Relaxed point defects in LaVO4 (I41/amd)

Each is one defect in a periodic cell, named by the atoms that it adds and removes. Nearby atoms may have rearranged, and its site needn't be the most stable one. Unless it was free, the lattice is the bulk crystal's, which may come from another functional.

Na in place of one La atom (La7NaO32V8, charge -2), loosely relaxed in r2SCAN:
48
Lattice="0 7.467 -6.5432 7.467 0 -6.5432 -7.467 0 -6.5432" pbc="T T T"
O -1.339 5.597 -16.666
O 1.33 5.602 -16.664
V -0.005 5.599 -15.545
O -3.709 6.941 -15.013
O 3.705 6.941 -15.013
O -0.002 4.217 -14.553
O -0.009 6.979 -14.55
La -0.001 1.909 -13.89
V -3.723 5.598 -13.913
V 3.717 5.599 -13.914
O -5.054 5.602 -12.812
O -2.426 5.597 -12.838
O 2.42 5.599 -12.837
O 5.051 5.596 -12.817
Na -0.002 5.606 -12.257
O 0.001 0.542 -11.725
O 0.002 3.174 -11.709
O -3.741 3.19 -11.183
O 3.737 3.188 -11.181
La 3.681 5.602 -10.655
V 0 1.878 -10.633
La -3.69 5.597 -10.649
O -1.384 5.599 -9.991
O 1.378 5.599 -9.992
O -1.341 1.893 -9.531
O 1.34 1.89 -9.53
La -3.737 1.865 -9.007
La 3.733 1.863 -8.996
V -0.002 5.599 -8.997
O -3.764 4.254 -8.467
O 3.755 4.257 -8.47
O -0.002 4.263 -7.879
O -0.004 6.935 -7.879
La 0.003 1.821 -7.343
O -5.057 1.856 -6.821
O -2.411 1.871 -6.822
O 2.409 1.87 -6.819
O 5.058 1.858 -6.819
V -3.734 1.864 -5.729
V 3.733 1.864 -5.729
La -0.003 5.601 -5.731
O -0.002 0.554 -5.163
O 0 3.19 -5.186
O -3.738 0.54 -4.637
O 3.741 0.539 -4.638
V 0.001 1.855 -4.091
O -1.342 1.845 -2.992
O 1.34 1.842 -2.988

Na in place of one La atom (La7NaO32V8), loosely relaxed in r2SCAN:
48
Lattice="0 7.467 -6.5432 7.467 0 -6.5432 -7.467 0 -6.5432" pbc="T T T"
O -1.223 5.747 -16.505
V 0.158 5.443 -15.548
O 3.777 7.011 -15.141
O -3.716 7.011 -14.996
O -0.002 4.045 -14.681
O 0.742 6.686 -14.247
V 3.484 5.755 -14.065
La 0.004 1.755 -13.86
V -3.697 5.677 -13.898
O 1.758 6.024 -13.415
O -2.364 5.701 -12.863
O -5.032 5.641 -12.805
O 4.614 5.683 -12.805
Na -0.161 5.516 -12.036
O 0.05 0.425 -11.698
O -0.028 3.068 -11.676
O -3.67 3.23 -11.184
O 3.713 3.305 -11.175
La -3.605 5.657 -10.735
V 0.01 1.771 -10.601
La 3.695 5.687 -10.529
O -6.072 5.367 -10.169
O -1.35 5.495 -9.981
O 1.394 5.549 -10.016
O -1.308 1.714 -9.466
O 1.342 1.798 -9.492
La -3.734 1.932 -9.011
La 3.745 1.98 -9.02
V 0.025 5.517 -8.993
O -3.88 4.387 -8.507
O 3.812 4.35 -8.461
O -0.02 6.83 -7.856
O 0.026 4.201 -7.848
La 0.016 1.833 -7.292
O 5.062 1.84 -6.824
O 2.423 1.934 -6.823
O -5.051 1.959 -6.836
O -2.408 1.98 -6.83
V 3.747 1.896 -5.727
V -3.732 1.972 -5.736
La 0.014 5.538 -5.74
O -0.021 0.539 -5.18
O -0.035 3.172 -5.155
O -3.733 0.632 -4.669
O 3.702 0.572 -4.627
V -0.01 1.811 -4.065
O -1.345 1.77 -2.97
O 1.337 1.769 -2.98

Na in place of one La atom (La7NaO32V8, charge -1, atomic moments summing to 0.8 μB), loosely relaxed in r2SCAN:
48
Lattice="0 7.467 -6.5432 7.467 0 -6.5432 -7.467 0 -6.5432" pbc="T T T"
O -1.336 5.601 -16.662
O 1.33 5.597 -16.66
V -0.004 5.599 -15.559
O -3.726 6.933 -15.034
O 3.72 6.934 -15.032
O -0.008 4.226 -14.546
O 0 6.971 -14.545
La 0.001 1.89 -13.865
V -3.73 5.599 -13.929
V 3.724 5.598 -13.929
O -2.431 5.599 -12.851
O 2.425 5.599 -12.851
O -5.067 5.604 -12.831
O 5.062 5.596 -12.834
Na -0.003 5.604 -12.261
O 0.001 0.533 -11.711
O 0 3.172 -11.694
O -3.743 3.192 -11.184
O 3.736 3.191 -11.182
La -3.712 5.6 -10.675
La 3.708 5.598 -10.679
V -0.001 1.873 -10.617
O -1.375 5.596 -9.996
O 1.369 5.6 -9.996
O -1.336 1.88 -9.513
O 1.333 1.875 -9.51
La -3.734 1.865 -9.003
La 3.736 1.863 -9.002
V -0.003 5.598 -8.982
O -3.747 4.263 -8.488
O 3.74 4.264 -8.489
O -0.002 4.266 -7.88
O -0.004 6.931 -7.882
La -0.003 1.841 -7.32
O -5.06 1.857 -6.821
O -2.411 1.87 -6.821
O 2.408 1.87 -6.821
O 5.058 1.858 -6.82
V -3.735 1.864 -5.729
V 3.732 1.864 -5.729
La -0.004 5.6 -5.726
O 0 3.198 -5.169
O 0.001 0.559 -5.15
O -3.739 0.538 -4.638
O 3.739 0.538 -4.639
V 0.002 1.859 -4.074
O -1.333 1.858 -2.969
O 1.335 1.854 -2.969
